Relaxed structures from a DFT study of a free-standing (010) film of 8 cation layers cut from antipolar orthorhombic (Pbca) Hf0.5Zr0.5O2; indexed on a 10.0 × 5.2 × 5.1 Å cell, Hf and Zr in alternate planes, bare

They can include metastable forms, forms that only their symmetry keeps from distorting, and reference structures, such as a clean host or a free molecule. Many lattices were held, and may come from another functional. Learned potentials proposed many of the starting structures, and made any amorphous part.

A film (16 Hf, 64 O and 16 Zr atoms), relaxed in r2SCAN+rVV10:
96
Lattice="5.0634 0 0 0 10.0227 0 0 0 34.5" pbc="T T F"
O 2.437 4.886 7.024
O 0.089 9.898 7.024
O 2.407 2.121 7.097
O 0.121 7.132 7.097
Hf 1.209 1.013 8.144
Hf 1.319 6.024 8.144
Zr 3.263 3.507 8.176
Zr 4.328 8.519 8.177
O 4.712 2.145 8.786
O 2.88 7.156 8.786
O 4.975 4.807 9.209
O 2.617 9.818 9.208
O 2.416 4.828 9.61
O 0.113 9.84 9.61
O 2.153 2.339 9.784
O 0.374 7.351 9.784
Zr 3.814 1.132 10.454
Zr 3.777 6.143 10.454
Hf 1.175 3.841 10.899
Hf 1.353 8.853 10.899
O 4.43 2.894 11.362
O 3.162 7.905 11.362
O 0.037 0.215 12.001
O 2.547 0.245 12.027
O 2.492 5.226 12.001
O 5.045 5.256 12.027
O 1.868 2.858 12.591
O 0.66 7.869 12.591
Zr 3.763 3.849 13.123
Zr 3.828 8.86 13.123
Hf 1.238 1.138 13.493
Hf 1.29 6.149 13.493
O 4.414 2.087 13.961
O 3.178 7.098 13.96
O 0.017 4.774 14.549
O 2.511 9.785 14.549
O 2.53 4.769 14.695
O 5.061 9.781 14.695
O 1.869 2.112 15.256
O 0.66 7.124 15.256
Zr 3.779 1.161 15.746
Zr 3.813 6.172 15.746
Hf 1.24 3.854 16.114
Hf 1.289 8.866 16.114
O 4.413 2.922 16.569
O 3.179 7.933 16.569
O 0.023 0.233 17.187
O 2.505 5.244 17.187
O 2.536 0.223 17.307
O 5.056 5.235 17.307
O 1.875 2.893 17.874
O 0.654 7.904 17.874
Zr 3.773 3.85 18.368
Zr 3.82 8.861 18.368
Hf 1.253 1.148 18.733
Hf 1.276 6.16 18.733
O 4.431 2.091 19.19
O 3.162 7.102 19.19
O 0.009 4.781 19.817
O 2.52 9.793 19.817
O 2.523 4.776 19.908
O 0.006 9.787 19.908
O 1.888 2.118 20.498
O 0.642 7.129 20.498
Zr 3.811 1.162 20.985
Zr 3.782 6.174 20.985
Hf 1.242 3.856 21.347
Hf 1.288 8.867 21.346
O 4.432 2.918 21.82
O 3.161 7.929 21.82
O 0.079 0.265 22.395
O 2.451 5.276 22.395
O 2.588 0.209 22.572
O 5.006 5.221 22.572
O 1.942 2.88 23.099
O 0.588 7.891 23.099
Zr 3.763 3.848 23.624
Zr 3.831 8.86 23.624
Hf 1.374 1.141 23.988
Hf 1.157 6.152 23.988
O 4.666 2.201 24.514
O 2.928 7.212 24.514
O 2.427 4.807 24.968
O 0.104 9.818 24.968
O 4.962 4.826 25.149
O 2.633 9.838 25.149
O 2.147 2.107 25.829
O 0.386 7.117 25.83
Zr 4.119 1.204 26.303
Zr 3.476 6.215 26.303
Hf 1.243 3.784 26.415
Hf 1.289 8.795 26.415
O 4.739 2.834 27.198
O 2.858 7.846 27.198
O 2.363 4.982 27.476
O 0.172 9.994 27.476

A film (16 Hf, 64 O and 16 Zr atoms), relaxed in r2SCAN+rVV10:
96
Lattice="5.0634 0 0 0 10.0227 0 0 0 34.4" pbc="T T F"
O 2.44 4.89 6.995
O 0.091 9.902 6.995
O 2.409 2.125 7.066
O 0.123 7.136 7.066
Hf 1.21 1.017 8.114
Zr 3.264 3.511 8.147
Hf 1.321 6.029 8.114
Zr 4.331 8.522 8.147
O 4.713 2.15 8.756
O 2.882 7.161 8.756
O 4.977 4.811 9.179
O 2.618 9.823 9.179
O 2.418 4.833 9.581
O 0.114 9.845 9.581
O 2.155 2.344 9.754
O 0.377 7.355 9.754
Zr 3.815 1.137 10.424
Zr 3.78 6.148 10.424
Hf 1.177 3.847 10.869
Hf 1.355 8.858 10.869
O 4.432 2.899 11.332
O 3.164 7.91 11.332
O 0.038 0.22 11.972
O 2.548 0.25 11.997
O 2.495 5.232 11.972
O 5.048 5.261 11.997
O 1.869 2.863 12.562
O 0.663 7.875 12.562
Zr 3.766 3.853 13.093
Zr 3.83 8.865 13.093
Hf 1.238 1.143 13.464
Hf 1.294 6.155 13.464
O 4.414 2.092 13.932
O 3.181 7.103 13.931
O 0.021 4.779 14.518
O 2.511 9.79 14.518
O 2.534 4.776 14.668
O 5.061 9.787 14.668
O 1.869 2.118 15.226
O 0.663 7.13 15.226
Zr 3.776 1.166 15.718
Zr 3.82 6.177 15.718
Hf 1.242 3.863 16.085
Hf 1.29 8.874 16.085
O 4.414 2.928 16.54
O 3.181 7.939 16.54
O 0.019 0.236 17.164
O 2.514 5.248 17.163
O 2.532 0.233 17.271
O 0 5.244 17.271
O 1.87 2.902 17.846
O 0.662 7.913 17.846
Zr 3.776 3.853 18.335
Zr 3.82 8.864 18.335
Hf 1.242 1.159 18.704
Hf 1.29 6.171 18.704
O 4.413 2.094 19.16
O 3.183 7.105 19.16
O 0.019 4.775 19.765
O 2.513 9.786 19.765
O 2.535 4.789 19.921
O 5.061 9.801 19.92
O 1.869 2.125 20.455
O 0.663 7.137 20.455
Zr 3.771 1.159 20.962
Zr 3.824 6.171 20.961
Hf 1.229 3.875 21.326
Hf 1.303 8.886 21.326
O 4.416 2.897 21.827
O 3.18 7.909 21.827
O 0.04 0.268 22.45
O 2.492 5.28 22.45
O 2.557 0.223 22.456
O 5.039 5.234 22.456
O 1.895 2.878 23.044
O 0.637 7.889 23.044
Zr 3.694 3.831 23.553
Zr 3.902 8.843 23.553
Hf 1.31 1.135 24.002
Hf 1.222 6.147 24.001
O 4.758 2.358 24.656
O 2.838 7.37 24.656
O 4.904 4.857 24.843
O 2.692 9.868 24.842
O 2.374 4.833 25.267
O 0.159 9.844 25.268
O 2.22 2.192 25.622
O 0.312 7.204 25.621
Hf 0.755 3.535 26.19
Hf 1.777 8.546 26.19
Zr 3.758 1.031 26.372
Zr 3.837 6.043 26.372
O 4.986 2.168 27.34
O 2.61 7.179 27.34
O 5.024 4.901 27.405
O 2.573 9.911 27.405

A film (16 Hf, 64 O and 16 Zr atoms), relaxed in r2SCAN+rVV10:
96
Lattice="5.0634 0 0 0 10.0227 0 0 0 34.5" pbc="T T F"
O 2.643 0.012 7.016
O 4.946 5.023 7.017
O 2.204 2.846 7.297
O 0.322 7.857 7.297
Zr 3.792 3.805 8.017
Zr 3.797 8.817 8.016
Hf 1.557 1.235 8.229
Hf 0.968 6.246 8.23
O 4.69 2.097 8.597
O 2.9 7.108 8.596
O 2.422 4.843 9.359
O 0.104 9.854 9.359
O 4.982 4.828 9.521
O 2.607 9.839 9.521
O 2.103 2.227 9.976
O 0.424 7.238 9.976
Zr 3.902 1.154 10.502
Zr 3.688 6.165 10.502
Hf 1.231 3.88 10.867
Hf 1.295 8.891 10.867
O 4.476 2.914 11.347
O 3.113 7.925 11.348
O 0.07 0.228 11.935
O 2.456 5.24 11.935
O 2.592 0.261 12.109
O 4.998 5.273 12.109
O 1.881 2.904 12.641
O 0.645 7.915 12.641
Zr 3.772 3.847 13.142
Zr 3.818 8.858 13.142
Hf 1.276 1.159 13.506
Hf 1.251 6.17 13.506
O 4.434 2.095 13.956
O 3.157 7.106 13.956
O 0.006 4.778 14.595
O 2.52 9.789 14.596
O 2.52 4.789 14.684
O 0.007 9.801 14.684
O 1.888 2.122 15.267
O 0.639 7.133 15.267
Zr 3.79 1.161 15.756
Zr 3.8 6.172 15.756
Hf 1.238 3.862 16.121
Hf 1.289 8.873 16.121
O 4.418 2.922 16.579
O 3.173 7.934 16.579
O 0.028 0.232 17.191
O 2.499 5.244 17.191
O 2.542 0.228 17.322
O 5.048 5.24 17.322
O 1.873 2.895 17.885
O 0.655 7.906 17.885
Zr 3.771 3.847 18.378
Zr 3.82 8.858 18.378
Hf 1.257 1.149 18.744
Hf 1.271 6.161 18.744
O 4.431 2.09 19.199
O 3.161 7.101 19.199
O 0.008 4.779 19.829
O 2.521 9.79 19.829
O 2.521 4.775 19.916
O 0.008 9.787 19.916
O 1.89 2.116 20.508
O 0.639 7.127 20.508
Zr 3.813 1.159 20.994
Zr 3.78 6.171 20.994
Hf 1.241 3.854 21.355
Hf 1.288 8.865 21.355
O 4.432 2.915 21.83
O 3.16 7.926 21.83
O 0.08 0.262 22.404
O 2.45 5.273 22.404
O 2.589 0.206 22.582
O 5.004 5.217 22.582
O 1.942 2.876 23.108
O 0.588 7.887 23.107
Zr 3.763 3.844 23.634
Zr 3.831 8.855 23.633
Hf 1.374 1.138 23.997
Hf 1.156 6.149 23.997
O 4.667 2.197 24.522
O 2.927 7.208 24.522
O 2.426 4.803 24.976
O 0.104 9.814 24.976
O 4.961 4.821 25.159
O 2.634 9.834 25.158
O 2.147 2.103 25.836
O 0.385 7.113 25.837
Zr 4.12 1.198 26.311
Zr 3.476 6.21 26.31
Hf 1.243 3.779 26.424
Hf 1.29 8.791 26.423
O 4.739 2.829 27.206
O 2.857 7.841 27.206
O 2.363 4.977 27.484
O 0.172 9.989 27.483
